Relaxed structures: Cmcm ScGe(010) on Imma Zn2SnO4(001) [spinel (100)]

5 cells of ScGe(010) on 2 of Zn2SnO4(001), with [201] along [110]; the film is strained by +1.6% and −2.4% in the plane and +0.4% along its normal. The learned potential PET-MAD placed the film on the substrate, for up to three pairs of terminations. DFT then relaxed up to 6 Å on each side of the interface, with the rest of the substrate held and the rest of the film rigid, and the same atoms of each slab alone.

The interface (30 Ge, 96 O, 30 Sc, 24 Sn and 48 Zn atoms), relaxed in r2SCAN+rVV10:
228
Lattice="5.9844 6.236 0 -5.9844 6.236 0 0 0 53.76" pbc="T T F"
Zn -3.006 4.676 7.197
Zn 2.978 4.676 7.197
O -0.004 0.123 7.446
O -0.002 2.992 7.447
O -0.004 6.359 7.446
O -0.002 9.228 7.447
Zn -1.316 1.558 7.582
Zn 1.309 1.557 7.588
O -2.995 6.438 7.636
O 2.989 6.438 7.636
Zn -1.316 7.794 7.582
Zn 1.309 7.793 7.588
O -2.995 9.149 7.634
O 2.989 9.149 7.634
Zn -0.003 4.676 8.312
Zn -0.003 10.912 8.312
O -4.354 4.675 9.671
O -1.631 4.677 9.674
O 1.63 4.675 9.671
O 4.353 4.677 9.674
Sn -2.993 6.254 9.746
Sn 2.992 6.254 9.746
O -4.377 7.794 9.748
O -1.608 7.794 9.748
O 1.607 7.794 9.748
O 4.376 7.794 9.748
Sn -2.992 9.334 9.745
Sn 2.992 9.334 9.745
Zn 0.001 1.558 10.946
Zn 0.001 7.794 10.946
O -2.993 3.232 11.778
O 2.992 3.232 11.778
O -2.993 6.123 11.778
O 2.992 6.123 11.778
Zn -4.488 4.677 11.872
Zn -1.496 4.677 11.872
Zn 1.496 4.677 11.872
Zn 4.488 4.677 11.872
O 0 3.224 11.999
O 0 6.13 11.999
O 0 9.46 11.999
O 0 12.366 11.999
Zn -2.992 7.795 12.815
Zn 2.992 7.795 12.815
Sn 0 0 14.037
O -1.399 1.559 14.043
O 1.399 1.559 14.043
Sn 0 3.118 14.037
O -1.399 4.677 14.032
O 1.399 4.677 14.032
Sn 0 6.236 14.037
O -1.399 7.795 14.043
O 1.399 7.795 14.043
Sn 0 9.354 14.037
O -1.399 10.913 14.032
O 1.399 10.913 14.032
Zn -2.992 4.677 15.259
Zn 2.992 4.677 15.259
O 0 0.106 16.075
O 0 3.013 16.075
O 0 6.341 16.075
O 0 9.248 16.075
Zn -1.496 1.559 16.202
Zn 1.496 1.559 16.202
Zn -1.496 7.795 16.202
Zn 1.496 7.795 16.202
O -2.992 6.341 16.329
O 2.992 6.341 16.329
O -2.992 9.248 16.329
O 2.992 9.248 16.329
Zn 0 4.677 17.145
Zn 0 10.913 17.145
Sn -2.992 3.118 18.367
Sn 2.992 3.118 18.367
O -4.391 4.677 18.373
O -1.593 4.677 18.373
O 1.593 4.677 18.373
O 4.391 4.677 18.373
Sn -2.992 6.236 18.367
Sn 2.992 6.236 18.367
O -4.391 7.795 18.361
O -1.593 7.795 18.361
O 1.593 7.795 18.361
O 4.391 7.795 18.361
Zn 0 1.559 19.589
Zn 0 7.795 19.589
O -2.992 3.224 20.405
O 2.992 3.224 20.405
O -2.992 6.13 20.405
O 2.992 6.13 20.405
Zn -4.488 4.677 20.532
Zn -1.496 4.677 20.532
Zn 1.496 4.677 20.532
Zn 4.488 4.677 20.532
O 0 3.224 20.659
O 0 6.13 20.659
O 0 9.46 20.659
O 0 12.366 20.659
Zn -2.992 7.795 21.475
Zn 2.992 7.795 21.475
Sn 0 0 22.697
O -1.399 1.559 22.703
O 1.399 1.559 22.703
Sn 0 3.118 22.697
O -1.399 4.677 22.691
O 1.399 4.677 22.691
Sn 0 6.236 22.697
O -1.399 7.795 22.703
O 1.399 7.795 22.703
Sn 0 9.354 22.697
O -1.399 10.913 22.691
O 1.399 10.913 22.691
Zn -2.992 4.677 23.919
Zn 2.992 4.677 23.919
O 0 0.106 24.735
O 0 3.013 24.735
O 0 6.341 24.735
O 0 9.248 24.735
Zn -1.496 1.559 24.862
Zn 1.496 1.559 24.862
Zn -1.496 7.795 24.862
Zn 1.496 7.795 24.862
O -2.992 6.341 24.989
O 2.992 6.341 24.989
O -2.992 9.248 24.989
O 2.992 9.248 24.989
Zn 0 4.677 25.805
Zn 0 10.913 25.805
Sn -2.997 3.133 26.99
O -4.406 4.686 27.043
O -1.601 4.704 27.001
Sn -3.01 6.238 27.004
Sn 2.991 6.216 27.003
O -4.39 7.797 27.044
O 4.38 7.771 27.034
Sn 2.992 3.12 27.055
O 1.587 4.671 27.053
O 4.41 4.665 27.055
O -1.603 7.802 27.062
O 1.598 7.786 27.07
Zn 0 1.449 28.251
Zn -0.011 7.81 28.328
O -2.962 3.292 28.99
O 3.032 6.046 29.037
O -3.004 6.131 29.044
O -0.057 3.227 29.141
O 3.021 3.269 29.146
Zn -1.488 4.755 29.124
Zn 1.437 4.737 29.193
Zn -1.358 10.922 29.165
Zn -4.457 4.647 29.276
O -0.078 6.163 29.462
O 0.021 9.448 29.451
O 0.074 12.342 29.521
Zn 2.994 7.816 29.801
Zn -2.969 7.734 30.05
Sn -0.246 3.018 31.111
O 1.637 7.716 31.222
O 1.351 1.838 31.331
O 1.185 4.544 31.345
O 4.399 7.786 31.25
O -1.541 4.484 31.405
O -4.147 4.562 31.43
Sn -5.586 6.239 31.645
Sn -0.142 6.187 31.589
Sn 0.29 9.298 31.583
O -2.141 8.029 31.802
Sc 2.814 3.492 32.043
O 3.83 5.17 32.217
Sc 3.031 6.936 32.493
Sc -2.883 4.199 33.051
Sc -1.631 7.482 33.788
Sc -0.733 11.147 33.885
Ge 0.93 8.668 34.435
Ge -4.045 6.263 34.505
Ge -0.509 4.948 34.567
Ge 4.386 7.687 34.62
Ge 3.018 3.585 34.714
Ge 0.11 0.562 36.24
Ge -2.289 5.556 36.212
Ge -1.071 9.284 36.243
Ge 1.261 4.296 36.297
Ge 2.524 8.062 36.291
Sc 3.675 5.56 36.705
Sc 0.142 6.801 36.673
Sc 1.319 10.545 36.697
Sc -1.099 3.074 36.75
Sc -3.484 8.019 36.754
Sc 0.105 0.576 39.008
Sc 1.302 4.317 39.008
Sc -2.289 5.565 39.008
Sc 2.499 8.059 39.008
Sc -1.092 9.306 39.008
Ge -1.093 3.07 39.496
Ge 3.695 5.565 39.496
Ge 0.104 6.812 39.496
Ge -3.487 8.059 39.496
Ge 1.301 10.554 39.496
Ge 0.702 2.447 41.302
Ge -2.888 3.695 41.302
Ge 1.899 6.189 41.302
Ge -1.691 7.436 41.302
Ge -0.494 11.178 41.302
Sc 3.096 3.694 41.789
Sc -0.495 4.942 41.789
Sc -4.085 6.189 41.789
Sc 4.293 7.436 41.789
Sc 0.702 8.683 41.789
Sc 0.7 2.448 44.05
Sc -2.891 3.696 44.05
Sc 1.897 6.19 44.05
Sc -1.694 7.437 44.05
Sc -0.497 11.179 44.05
Ge 3.091 3.695 44.529
Ge -0.5 4.942 44.529
Ge -4.091 6.19 44.529
Ge 4.288 7.437 44.529
Ge 0.697 8.684 44.529
Ge 0.1 0.583 46.432
Ge 1.297 4.324 46.432
Ge -2.294 5.572 46.432
Ge 2.494 8.066 46.432
Ge -1.097 9.313 46.432
Sc -1.096 3.076 46.678
Sc 3.691 5.571 46.678
Sc 0.1 6.818 46.678
Sc -3.49 8.065 46.678
Sc 1.297 10.56 46.678

The strained slab of Cmcm ScGe(010) alone (30 Ge and 30 Sc atoms), relaxed in r2SCAN+rVV10:
60
Lattice="5.9844 6.236 0 -5.9844 6.236 0 0 0 25.6" pbc="T T F"
Sc 0.658 2.5 6.501
Sc -2.933 3.748 6.501
Sc 1.855 6.242 6.501
Sc -1.736 7.489 6.501
Sc -0.539 11.231 6.501
Ge 3.052 3.748 6.725
Ge -0.539 4.995 6.725
Ge -4.13 6.242 6.725
Ge 4.249 7.489 6.725
Ge 0.658 8.737 6.725
Ge 0.059 0.629 8.677
Ge 1.256 4.371 8.677
Ge -2.334 5.618 8.677
Ge 2.453 8.112 8.677
Ge -1.138 9.359 8.677
Sc -1.137 3.123 9.127
Sc 3.65 5.618 9.127
Sc 0.06 6.865 9.127
Sc -3.531 8.112 9.127
Sc 1.256 10.606 9.127
Sc 0.06 0.628 11.413
Sc 1.257 4.37 11.413
Sc -2.334 5.617 11.413
Sc 2.454 8.111 11.413
Sc -1.137 9.358 11.413
Ge -1.138 3.123 11.901
Ge 3.65 5.617 11.901
Ge 0.059 6.864 11.901
Ge -3.532 8.111 11.901
Ge 1.256 10.606 11.901
Ge 0.657 2.5 13.707
Ge -2.933 3.747 13.707
Ge 1.854 6.241 13.707
Ge -1.737 7.489 13.707
Ge -0.54 11.23 13.707
Sc 3.051 3.747 14.194
Sc -0.54 4.994 14.194
Sc -4.13 6.241 14.194
Sc 4.248 7.488 14.194
Sc 0.657 8.735 14.194
Sc 0.654 2.501 16.455
Sc -2.936 3.748 16.455
Sc 1.851 6.242 16.455
Sc -1.739 7.489 16.455
Sc -0.542 11.231 16.455
Ge 3.045 3.747 16.934
Ge -0.545 4.995 16.934
Ge -4.136 6.242 16.934
Ge 4.242 7.489 16.934
Ge 0.652 8.736 16.934
Ge 0.055 0.635 18.837
Ge 1.252 4.377 18.837
Ge -2.339 5.624 18.837
Ge 2.449 8.118 18.837
Ge -1.142 9.365 18.837
Sc -1.142 3.129 19.083
Sc 3.646 5.623 19.083
Sc 0.055 6.87 19.083
Sc -3.535 8.117 19.083
Sc 1.252 10.612 19.083

The interface (30 Ge, 96 O, 30 Sc, 24 Sn and 48 Zn atoms), relaxed in r2SCAN+rVV10:
228
Lattice="5.9844 6.236 0 -5.9844 6.236 0 0 0 53.76" pbc="T T F"
O -1.321 1.557 7.423
O 1.316 1.557 7.424
O -1.34 4.676 7.358
O 1.336 4.676 7.361
O -1.321 7.793 7.423
O 1.316 7.793 7.424
O -1.34 10.912 7.358
O 1.336 10.912 7.361
Sn -0.002 3.121 7.57
Sn -0.002 6.23 7.57
Sn -0.002 9.357 7.57
Sn -0.001 12.466 7.57
Zn -2.993 4.674 8.538
Zn 2.992 4.674 8.538
O -0.005 0.104 9.577
O -0.004 3.012 9.577
O -0.005 6.34 9.577
Zn -4.465 7.793 9.57
Zn -1.53 7.794 9.565
Zn 1.52 7.793 9.57
Zn 4.455 7.794 9.565
O -0.004 9.248 9.577
O -2.996 6.318 9.691
O 2.989 6.318 9.691
O -2.996 9.268 9.692
O 2.988 9.268 9.692
Zn 0 4.676 10.603
Zn -0.001 10.912 10.603
Sn -2.992 3.117 11.742
Sn -2.993 6.235 11.742
Sn 2.992 6.235 11.742
O -4.384 7.794 11.737
O -1.602 7.793 11.738
O 1.601 7.794 11.737
O 4.383 7.793 11.738
Sn -2.992 9.353 11.742
O -4.382 4.675 11.783
O -1.604 4.677 11.783
O 1.602 4.675 11.783
O 4.38 4.677 11.783
Zn 0 1.559 12.966
Zn 0 7.795 12.966
O -2.992 3.224 13.782
O 2.992 3.224 13.782
O -2.992 6.13 13.782
O 2.992 6.13 13.782
Zn -4.488 4.677 13.909
Zn -1.496 4.677 13.909
Zn 1.496 4.677 13.909
Zn 4.488 4.677 13.909
O 0 3.224 14.036
O 0 6.13 14.036
O 0 9.46 14.036
O 0 12.366 14.036
Zn -2.992 7.795 14.852
Zn 2.992 7.795 14.852
Sn 0 0 16.074
O -1.399 1.559 16.08
O 1.399 1.559 16.08
Sn 0 3.118 16.074
O -1.399 4.677 16.068
O 1.399 4.677 16.068
Sn 0 6.236 16.074
O -1.399 7.795 16.08
O 1.399 7.795 16.08
Sn 0 9.354 16.074
O -1.399 10.913 16.068
O 1.399 10.913 16.068
Zn -2.992 4.677 17.296
Zn 2.992 4.677 17.296
O 0 0.106 18.112
O 0 3.013 18.112
O 0 6.341 18.112
O 0 9.248 18.112
Zn -1.496 1.559 18.239
Zn 1.496 1.559 18.239
Zn -1.496 7.795 18.239
Zn 1.496 7.795 18.239
O -2.992 6.341 18.366
O 2.992 6.341 18.366
O -2.992 9.248 18.366
O 2.992 9.248 18.366
Zn 0 4.677 19.182
Zn 0 10.913 19.182
Sn -2.992 3.118 20.404
Sn 2.992 3.118 20.404
O -4.391 4.677 20.41
O -1.593 4.677 20.41
O 1.593 4.677 20.41
O 4.391 4.677 20.41
Sn -2.992 6.236 20.404
Sn 2.992 6.236 20.404
O -4.391 7.795 20.398
O -1.593 7.795 20.398
O 1.593 7.795 20.398
O 4.391 7.795 20.398
Zn 0 1.559 21.626
Zn 0 7.795 21.626
O -2.992 3.224 22.442
O 2.992 3.224 22.442
O -2.992 6.13 22.442
O 2.992 6.13 22.442
Zn -4.488 4.677 22.569
Zn -1.496 4.677 22.569
Zn 1.496 4.677 22.569
Zn 4.488 4.677 22.569
O 0 3.224 22.696
O 0 6.13 22.696
O 0 9.46 22.696
O 0 12.366 22.696
Zn -2.992 7.795 23.512
Zn 2.992 7.795 23.512
Sn 0 0 24.734
O -1.399 1.559 24.739
O 1.399 1.559 24.739
Sn 0 3.118 24.734
O -1.399 4.677 24.728
O 1.399 4.677 24.728
Sn 0 6.236 24.734
O -1.399 7.795 24.739
O 1.399 7.795 24.739
Sn 0 9.354 24.734
O -1.399 10.913 24.728
O 1.399 10.913 24.728
Zn -2.992 4.677 25.956
Zn 2.992 4.677 25.956
O 0 0.084 26.771
Zn 1.529 1.64 26.829
O 0 3.033 26.771
O 0 6.36 26.775
Zn 4.455 7.713 26.829
O 0.001 9.23 26.775
Zn 1.526 7.742 26.898
Zn -1.526 7.848 26.897
O -3.011 6.358 26.96
O 3.011 9.232 26.959
O 2.987 6.26 27.127
O -2.987 9.33 27.126
Zn 0.063 4.708 27.835
Zn -0.061 10.881 27.836
O -4.404 7.835 28.9
O 4.404 7.755 28.9
Sn -2.892 3.145 28.963
O -1.559 4.767 29.034
Sn -3.092 6.209 28.964
O -1.691 7.811 29.028
O 1.691 7.779 29.03
O 1.561 10.822 29.035
Sn 2.944 3.139 29.21
Sn 3.042 6.214 29.211
O 4.414 4.632 29.262
O 1.571 4.722 29.262
Zn 0.001 1.557 29.976
Zn -0.001 7.791 29.982
O -2.839 3.156 30.957
O -3.139 6.201 30.956
Zn -1.476 5.325 31.204
Zn 1.474 10.249 31.209
O 2.741 3.28 31.35
O 3.244 6.073 31.351
O 0.156 6.489 31.429
O -0.159 9.093 31.429
Zn 1.381 4.915 31.497
Zn -1.381 10.671 31.498
Zn -1.277 2.209 31.86
Zn -4.704 7.135 31.859
O -0.392 3.99 32.017
O 0.395 11.592 32.014
Sc -0.003 7.79 33.008
Sc 2.464 2.863 33.408
Sc 3.516 6.486 33.41
Sc -1.14 4.076 33.85
Sc -4.849 5.271 33.851
Ge -2.364 6.585 34.11
Ge 2.359 8.998 34.11
Ge -0.002 1.555 34.184
Ge 1.279 5.309 34.327
Ge -1.284 10.274 34.326
Ge -1.828 2.17 36.005
Ge 2.99 4.674 36.034
Ge -0.61 5.949 35.998
Ge -4.16 7.176 36.005
Ge 0.605 9.633 35.998
Sc 0.596 3.394 36.46
Sc -2.994 4.673 36.483
Sc 5.385 5.953 36.46
Sc 1.793 7.174 36.474
Sc -1.798 8.409 36.473
Sc -1.797 2.179 38.747
Sc 2.99 4.673 38.747
Sc -0.601 5.92 38.747
Sc -4.191 7.168 38.747
Sc 0.596 9.662 38.747
Ge 0.595 3.426 39.235
Ge -2.995 4.673 39.235
Ge 5.383 5.92 39.235
Ge 1.792 7.168 39.235
Ge -1.799 8.415 39.235
Ge 2.391 2.803 41.041
Ge -1.2 4.05 41.041
Ge -4.791 5.298 41.041
Ge 3.587 6.545 41.041
Ge -0.003 7.792 41.041
Sc -0.003 1.556 41.528
Sc 1.194 5.297 41.528
Sc -2.397 6.544 41.528
Sc 2.39 9.039 41.528
Sc -1.2 10.286 41.528
Sc 2.388 2.804 43.789
Sc -1.203 4.051 43.789
Sc -4.794 5.298 43.789
Sc 3.585 6.546 43.789
Sc -0.006 7.793 43.789
Ge -0.009 1.556 44.268
Ge 1.188 5.298 44.268
Ge -2.402 6.545 44.268
Ge 2.385 9.04 44.268
Ge -1.206 10.287 44.268
Ge -1.802 2.186 46.171
Ge 2.985 4.68 46.171
Ge -0.606 5.927 46.171
Ge -4.196 7.175 46.171
Ge 0.591 9.669 46.171
Sc 0.592 3.432 46.417
Sc -2.999 4.679 46.417
Sc 5.379 5.926 46.417
Sc 1.789 7.174 46.417
Sc -1.802 8.421 46.417
